Relaxed point defects in Mo2Ti3Ga3 (P63/mcm)

Each is one defect in a periodic cell, named by the atoms that it adds and removes. Nearby atoms may have rearranged, and its site needn't be the most stable one. Unless it was free, the lattice is the bulk crystal's, which may come from another functional.

One interstitial He atom (Ga6HeMo4Ti6), relaxed in r2SCAN with the lattice free:
17
Lattice="-0.0006 0.001 5.2612 3.7726 6.587 0.0008 -7.5908 0.0264 0.0008" pbc="T T T"
He -3.817 6.355 0.484
Ga -6.195 2.394 1.162
Ga -2.4 3.901 1.152
Ga 0.803 6.434 1.162
Ti -1.1 1.65 1.513
Ti -4.886 4.674 1.488
Ti -1.826 6.441 1.488
Mo -3.854 2.041 2.605
Mo -0.061 4.231 2.605
Ti -6.586 1.686 3.696
Ti -2.787 4.573 3.681
Ti 1.612 6.418 3.696
Ga -5.285 3.962 4.044
Ga -1.01 6.43 4.044
Ga -1.48 2.308 4.07
Mo -3.864 2.043 5.224
Mo -0.058 4.24 5.224
